Cs2Na2OI2 (I4/mmm)

This crystal was modelled from Cs2K2OI2 (I4/mmm; itself a constructed crystal) by replacing K by Na.

r2SCAN: meta-GGA DFT (our DFT code), gave the structure
HSE06: hybrid DFT (our DFT code), at the r2SCAN geometry
PBEsol: plane-wave DFT (our DFT code), relaxed for itself

Computing times, on virtual CPUs of a shared AMD EPYC server
Method | k-points | One run
r2SCAN (our DFT code) | 5×5×5 | 42 s on 1 CPU
PBEsol (our DFT code) | 5×5×5 | 20 s on 1 CPU
r2SCAN+D3(BJ) (our DFT code) | 5×5×5 | 89 s on 1 CPU
DD-RSH-CAM (VASP) | 3×3×3 | not given
HSE06 (our DFT code) | 3×3×3 | 51 s on 1 CPU
One run is the wall time to compute the 7-atom cell from scratch, at fixed geometry with those k-points, plus any analysis of its bands, orbitals and charges, which differs between methods. One run of DD-RSH-CAM (VASP) leaves out the run for its permittivity.

A machine-learned potential finds that this structure, once disturbed, distorts and gains at least 12 meV per atom. Spin-orbit coupling is left out of the properties listed below, though the crystal holds I. The formation energy's elemental references include the I2 molecule.

data_Cs2Na2OI2
_symmetry_space_group_name_H-M 'I4/mmm'
_symmetry_Int_Tables_number 139
_cell_length_a 5.174
_cell_length_b 5.174
_cell_length_c 18.426
_cell_angle_alpha 90
_cell_angle_beta 90
_cell_angle_gamma 90
loop_
_atom_site_label
_atom_site_fract_x
_atom_site_fract_y
_atom_site_fract_z
O1 0 0 0
Na1 0 0.5 0
I1 0 0 0.3799
Cs1 0 0 0.1508

Property | r2SCAN | HSE06 | PBEsol
Band gap (eV) | 2.07 | 2.81 | 1.69
Formation energy (eV/atom) | −1.522 | n/a | −1.396
Volume per atom (Å³) | 35.23 | n/a | 34.04
Mean static permittivity | n/a | n/a | 10.1
Bulk modulus (GPa) | n/a | n/a | 13
Harmonic-mean electron mass (m_e) | 0.331 | n/a | 0.299

In r2SCAN the gap is direct; the valence edge is mainly O p. The hybrid DD-RSH-CAM in the program VASP disagrees on the band gap, giving 4.51 eV. r2SCAN+D3(BJ) in our DFT code disagrees on the harmonic-mean electron mass, giving 0.547 m_e.

At 0 K, r2SCAN finds no imaginary vibration at the zone centre, though the machine-learned potential MACE-MPA-0 finds almost no stiffness against one strain.